Relaxed structures: F-43m GaP(100) on Fm-3m MgSe(100)

2 cells of GaP(100) on 2 of MgSe(100), with [001] along [001]; the film is strained by +0.3% and +0.3% in the plane and −0.3% along its normal. The learned potential PET-MAD placed the film on the substrate, for up to three pairs of terminations. DFT then relaxed up to 6 Å on each side of the interface, with the rest of the substrate held and the rest of the film rigid, and the same atoms of each slab alone.

The interface (14 Ga, 14 Mg, 14 P and 14 Se atoms), relaxed in r2SCAN+rVV10:
56
Lattice="3.8544 3.8544 0 -3.8544 3.8544 0 0 0 50.4" pbc="T T F"
Se -1.921 5.774 7.404
Se 1.934 5.774 7.404
Mg -3.849 3.851 7.617
Mg 0.005 3.851 7.617
Mg -1.926 1.928 10.141
Mg 1.928 1.928 10.141
Se -0.002 3.852 10.248
Se -0.002 7.706 10.248
Mg 0 0 12.935
Se -1.927 1.927 12.935
Se 1.927 1.927 12.935
Mg 0 3.854 12.935
Se 0 0 15.661
Mg -1.927 1.927 15.661
Mg 1.927 1.927 15.661
Se 0 3.854 15.661
Mg 0 0 18.386
Se -1.927 1.927 18.386
Se 1.927 1.927 18.386
Mg 0 3.854 18.386
Mg -1.852 1.928 21.113
Mg 1.852 1.928 21.113
Se 0 3.913 21.104
Se 0 7.652 21.104
Se -1.803 1.929 23.813
Se 1.802 1.928 23.813
Mg 0 4.07 23.83
Mg -0.001 7.496 23.83
Ga -0.002 1.928 25.876
P -0.002 4.082 26.494
P -0.002 7.483 26.494
Ga -1.929 3.855 27.871
Ga 1.925 3.854 27.871
P -1.917 1.927 29.234
P 1.913 1.927 29.235
Ga -0.002 1.928 30.598
Ga -0.002 5.782 30.582
P -0.001 0.001 31.944
P -0.001 3.855 31.944
Ga -1.929 3.855 33.298
Ga 1.926 3.855 33.298
P -1.929 1.928 34.653
P 1.926 1.928 34.653
Ga -0.001 1.928 36.008
Ga -0.002 5.782 36.008
P -0.001 0.001 37.362
P -0.001 3.855 37.362
Ga -1.929 3.86 38.717
Ga 1.927 3.86 38.713
P 1.925 1.936 40.06
P 1.925 5.783 40.061
Ga -0.001 1.934 41.44
Ga -0.002 5.788 41.441
P -3.61 3.863 42.884
P -0.25 3.861 42.882
Ga 1.925 3.859 43.022

The strained slab of F-43m GaP(100) alone (14 Ga and 14 P atoms), relaxed in r2SCAN+rVV10:
28
Lattice="3.8544 3.8544 0 -3.8544 3.8544 0 0 0 30.24" pbc="T T F"
Ga -0.003 1.931 6.688
P -0.002 4.105 6.875
P -0.002 7.465 6.876
Ga -1.928 3.857 8.325
Ga 1.925 3.857 8.324
P -1.929 1.93 9.699
P 1.926 1.93 9.699
Ga -0.001 1.928 11.053
Ga -0.001 5.782 11.053
P -0.003 3.855 12.407
P 3.852 3.855 12.407
Ga -1.93 3.855 13.762
Ga 1.925 3.855 13.762
P 1.925 1.928 15.116
P 1.925 5.782 15.116
Ga -0.003 1.928 16.471
Ga -0.003 5.782 16.471
P -0.003 3.855 17.826
P 3.852 3.855 17.826
Ga -1.93 3.859 19.181
Ga 1.926 3.86 19.177
P 1.924 1.935 20.524
P 1.923 5.783 20.525
Ga -0.002 1.934 21.903
Ga -0.003 5.788 21.905
P -3.611 3.862 23.348
P -0.251 3.861 23.346
Ga 1.923 3.859 23.485

The interface (14 Ga, 14 Mg, 14 P and 14 Se atoms), relaxed in r2SCAN+rVV10:
56
Lattice="3.8544 3.8544 0 -3.8544 3.8544 0 0 0 51.84" pbc="T T F"
Se -1.921 5.774 6.663
Se 1.934 5.774 6.663
Mg -3.849 3.851 6.876
Mg 0.005 3.851 6.876
Mg -1.926 1.928 9.4
Mg 1.928 1.928 9.4
Se -0.002 3.852 9.506
Se -0.002 7.706 9.506
Mg 0 0 12.194
Se -1.927 1.927 12.194
Se 1.927 1.927 12.194
Mg 0 3.854 12.194
Se 0 0 14.92
Mg -1.927 1.927 14.92
Mg 1.927 1.927 14.92
Se 0 3.854 14.92
Mg 0 0 17.645
Se -1.927 1.927 17.645
Se 1.927 1.927 17.645
Mg 0 3.854 17.645
Se 0.001 3.863 20.334
Se 0.001 0.001 20.382
Mg -1.922 1.933 20.432
Mg 1.924 1.933 20.431
Mg 0.001 3.873 22.93
Mg 0.001 0.02 23.108
Se -1.911 1.93 23.17
Se 1.912 1.93 23.17
P -0.001 6.821 25.773
Ga -2.376 3.665 27.324
Ga 2.373 3.665 27.324
P -1.981 5.589 28.614
P 1.979 5.589 28.614
Ga -0.001 5.531 29.937
Ga -0.001 1.709 30.035
P -0.001 3.646 31.35
P -0.001 7.457 31.336
Ga -1.928 3.631 32.698
Ga 1.926 3.631 32.698
P -1.928 5.558 34.052
P 1.926 5.558 34.052
Ga -0.001 1.704 35.407
Ga -0.001 5.558 35.407
P -0.001 3.631 36.762
P -0.001 7.486 36.762
Ga -1.928 3.631 38.116
Ga 1.926 3.631 38.116
P -1.932 5.559 39.476
P 1.923 5.558 39.451
Ga -0.03 1.708 40.818
Ga 0.021 5.563 40.814
P -0.006 3.635 42.193
P -0.003 7.489 42.188
Ga 1.925 3.167 43.461
Ga -1.933 4.103 43.468
P -1.971 5.566 45.154

The strained slab of F-43m GaP(100) alone (14 Ga and 14 P atoms), relaxed in r2SCAN+rVV10:
28
Lattice="3.8544 3.8544 0 -3.8544 3.8544 0 0 0 33.6" pbc="T T F"
P 0.002 7.439 7.043
Ga -2.413 3.611 8.73
Ga 2.417 3.612 8.73
P -1.929 5.539 10.01
P 1.931 5.538 10.01
Ga 0.001 1.701 11.387
Ga 0.001 5.519 11.383
P 0 3.611 12.748
P 0 7.464 12.734
Ga -1.927 3.612 14.094
Ga 1.927 3.612 14.094
P -1.927 5.539 15.449
P 1.927 5.539 15.449
Ga 0 1.684 16.804
Ga 0 5.539 16.804
P 0 3.612 18.158
P 0 7.466 18.158
Ga -1.927 3.612 19.513
Ga 1.927 3.612 19.513
P 1.923 5.538 20.848
P -1.931 5.539 20.872
Ga -0.029 1.689 22.214
Ga 0.022 5.543 22.211
P -0.006 3.616 23.59
P -0.003 7.469 23.585
Ga 1.926 3.147 24.858
Ga -1.933 4.083 24.864
P -1.97 5.546 26.551
